Relaxed structures: Pm-3m SrTl(100) on Fm-3m SrO(100)

4 cells of SrTl(100) on 5 of SrO(100), with [001] along [01-3]; the film is strained by +0.9% and +0.9% in the plane and −0.8% along its normal. The learned potential PET-MAD placed the film on the substrate, for up to three pairs of terminations. DFT then relaxed up to 6 Å on each side of the interface, with the rest of the substrate held and the rest of the film rigid, and the same atoms of each slab alone.

The interface (35 O, 47 Sr and 12 Tl atoms), relaxed in r2SCAN+rVV10:
94
Lattice="3.6408 7.2816 0 -7.2816 3.6408 0 0 0 43.2" pbc="T T F"
Sr 0 0 7.542
Sr -3.641 3.641 7.542
Sr 0 3.641 7.542
Sr -3.641 7.282 7.542
Sr 0 7.282 7.542
O -1.821 1.816 7.613
O -5.462 5.457 7.613
O -1.822 5.457 7.613
O 1.819 5.457 7.613
O -1.822 9.098 7.613
O -0.001 0.001 10.093
Sr -1.82 1.822 10.092
O -3.642 3.642 10.093
O -0.001 3.642 10.093
Sr -5.461 5.463 10.092
Sr -1.82 5.463 10.092
Sr 1.821 5.463 10.092
O -3.642 7.283 10.093
O -0.001 7.283 10.093
Sr -1.82 9.104 10.092
Sr 0 0 12.674
O -1.82 1.82 12.674
Sr -3.641 3.641 12.674
Sr 0 3.641 12.674
O -5.461 5.461 12.674
O -1.82 5.461 12.674
O 1.82 5.461 12.674
Sr -3.641 7.282 12.674
Sr 0 7.282 12.674
O -1.82 9.102 12.674
O 0 0 15.248
Sr -1.82 1.82 15.248
O -3.641 3.641 15.248
O 0 3.641 15.248
Sr -5.461 5.461 15.248
Sr -1.82 5.461 15.248
Sr 1.82 5.461 15.248
O -3.641 7.282 15.248
O 0 7.282 15.248
Sr -1.82 9.102 15.248
Sr 0 0 17.822
O -1.82 1.82 17.822
Sr -3.641 3.641 17.822
Sr 0 3.641 17.822
O -5.461 5.461 17.822
O -1.82 5.461 17.822
O 1.82 5.461 17.822
Sr -3.641 7.282 17.822
Sr 0 7.282 17.822
O -1.82 9.102 17.822
Sr -1.824 1.807 20.366
O -3.65 3.643 20.407
O 0.013 3.643 20.415
Sr -1.831 5.449 20.392
Sr 1.825 5.449 20.413
Sr -5.452 5.461 20.412
O -3.653 7.268 20.424
O 0.006 7.252 20.402
Sr -1.825 9.096 20.365
O -3.64 10.919 20.416
O -1.812 1.779 22.791
O -1.839 9.102 22.781
Sr -0.097 3.608 22.949
O -1.842 5.41 22.876
Sr -3.66 3.538 22.988
Sr -7.267 3.645 22.967
O -5.471 5.491 22.953
O 1.84 5.466 22.977
Sr -3.539 7.267 23.01
Sr -0.007 7.324 22.951
Tl 1.776 5.381 25.351
Tl -5.534 5.694 25.406
Tl -2.077 4.817 25.645
Tl -0.717 7.556 26.18
Sr -1.403 1.463 27.048
Sr -5.056 3.189 27.501
Sr -3.496 6.919 27.895
Sr 0.258 4.913 28.067
Tl 3.072 6.166 29.609
Tl -0.486 7.854 29.57
Tl -2.526 3.915 29.668
Tl -6.22 5.664 29.676
Sr -1.557 1.316 31.778
Sr -5.198 3.136 31.778
Sr 0.263 4.956 31.778
Sr -3.378 6.777 31.778
Tl -2.467 4.049 33.893
Tl -6.108 5.869 33.893
Tl -0.646 7.69 33.893
Tl -4.287 9.51 33.893
Sr -1.558 1.313 35.705
Sr -5.199 3.133 35.705
Sr 0.262 4.954 35.705
Sr -3.379 6.774 35.705

The strained slab of Pm-3m SrTl(100) alone (12 Sr and 12 Tl atoms), relaxed in r2SCAN+rVV10:
24
Lattice="3.6408 7.2816 0 -7.2816 3.6408 0 0 0 23.04" pbc="T T F"
Tl 0.656 2.01 6.597
Tl -2.274 3.439 6.587
Tl 2.808 6.389 6.592
Tl -0.12 7.816 6.59
Sr -3.375 6.734 7.589
Sr -5.194 3.092 8.341
Sr 0.266 4.914 8.349
Sr -1.559 1.274 9.001
Tl -2.576 4.328 10.262
Tl -5.785 5.928 10.261
Tl -0.971 7.536 10.265
Tl -4.178 9.142 10.263
Sr -1.561 1.269 12.515
Sr -5.201 3.09 12.515
Sr 0.26 4.91 12.515
Sr -3.381 6.731 12.515
Tl -2.47 4.003 14.631
Tl -6.111 5.823 14.631
Tl -0.65 7.644 14.631
Tl -4.291 9.464 14.631
Sr -1.562 1.267 16.443
Sr -5.202 3.087 16.443
Sr 0.259 4.907 16.443
Sr -3.382 6.728 16.443

The interface (35 O, 47 Sr and 12 Tl atoms), relaxed in r2SCAN+rVV10:
94
Lattice="3.6408 7.2816 0 -7.2816 3.6408 0 0 0 43.2" pbc="T T F"
Sr 0 0 7.511
Sr -3.641 3.641 7.511
Sr 0 3.641 7.511
Sr -3.641 7.282 7.511
Sr 0 7.282 7.511
O -1.821 1.816 7.582
O -5.462 5.457 7.582
O -1.822 5.457 7.582
O 1.819 5.457 7.582
O -1.822 9.098 7.582
O -0.001 0.001 10.063
Sr -1.82 1.822 10.062
O -3.642 3.642 10.063
O -0.001 3.642 10.063
Sr -5.461 5.463 10.062
Sr -1.82 5.463 10.062
Sr 1.821 5.463 10.062
O -3.642 7.283 10.063
O -0.001 7.283 10.063
Sr -1.82 9.104 10.062
Sr 0 0 12.643
O -1.82 1.82 12.643
Sr -3.641 3.641 12.643
Sr 0 3.641 12.643
O -5.461 5.461 12.643
O -1.82 5.461 12.643
O 1.82 5.461 12.643
Sr -3.641 7.282 12.643
Sr 0 7.282 12.643
O -1.82 9.102 12.643
O 0 0 15.217
Sr -1.82 1.82 15.217
O -3.641 3.641 15.217
O 0 3.641 15.217
Sr -5.461 5.461 15.217
Sr -1.82 5.461 15.217
Sr 1.82 5.461 15.217
O -3.641 7.282 15.217
O 0 7.282 15.217
Sr -1.82 9.102 15.217
Sr 0 0 17.792
O -1.82 1.82 17.792
Sr -3.641 3.641 17.792
Sr 0 3.641 17.792
O -5.461 5.461 17.792
O -1.82 5.461 17.792
O 1.82 5.461 17.792
Sr -3.641 7.282 17.792
Sr 0 7.282 17.792
O -1.82 9.102 17.792
Sr -1.814 1.827 20.299
O -7.24 3.629 20.377
O -3.678 3.645 20.369
O 0.02 3.68 20.371
Sr -5.456 5.489 20.37
Sr -1.836 5.459 20.36
Sr 1.849 5.458 20.377
O 0.003 7.248 20.368
O -3.638 7.292 20.394
Sr -1.815 9.081 20.374
O -1.817 1.819 22.667
Sr 0.038 0.092 22.875
Sr -3.653 3.583 22.879
Sr -0.079 3.664 22.899
O -1.887 5.389 22.898
Sr 0.077 7.251 22.863
O -5.531 5.552 22.957
O 1.936 5.551 23.039
Sr -3.621 7.257 22.992
O -1.723 9.005 23.014
Sr 2.262 6.02 25.732
Sr -1.177 8.643 25.799
Sr -6.046 5.865 25.891
Sr -2.24 4.764 25.997
Tl -1.753 1.709 27.585
Tl -3.587 7.29 27.782
Tl -5.29 3.597 28.01
Tl 0.158 5.345 28.02
Sr 2.898 6.339 29.95
Sr -0.768 8.089 29.945
Sr 1.016 2.684 29.987
Sr -2.624 4.483 29.991
Tl -1.686 1.756 32.088
Tl -5.326 3.577 32.088
Tl 0.135 5.397 32.088
Tl -3.506 7.217 32.088
Sr 1.047 2.664 34.031
Sr -2.594 4.484 34.031
Sr 2.867 6.305 34.031
Sr -0.774 8.125 34.031
Tl -1.678 1.75 35.955
Tl -5.319 3.57 35.955
Tl 0.142 5.391 35.955
Tl -3.499 7.211 35.955

The strained slab of Pm-3m SrTl(100) alone (12 Sr and 12 Tl atoms), relaxed in r2SCAN+rVV10:
24
Lattice="3.6408 7.2816 0 -7.2816 3.6408 0 0 0 23.04" pbc="T T F"
Sr 1.218 2.63 6.428
Sr -2.423 4.451 6.427
Sr 3.039 6.27 6.428
Sr -0.603 8.091 6.426
Tl -1.513 1.72 8.273
Tl -5.153 3.54 8.276
Tl 0.307 5.361 8.275
Tl -3.333 7.18 8.276
Sr 1.217 2.629 10.488
Sr -2.423 4.449 10.489
Sr 3.037 6.271 10.489
Sr -0.603 8.091 10.489
Tl -1.514 1.719 12.606
Tl -5.155 3.539 12.606
Tl 0.306 5.36 12.606
Tl -3.335 7.18 12.606
Sr 1.218 2.627 14.549
Sr -2.423 4.447 14.549
Sr 3.038 6.268 14.549
Sr -0.602 8.088 14.549
Tl -1.507 1.713 16.472
Tl -5.148 3.533 16.472
Tl 0.313 5.354 16.472
Tl -3.327 7.174 16.472
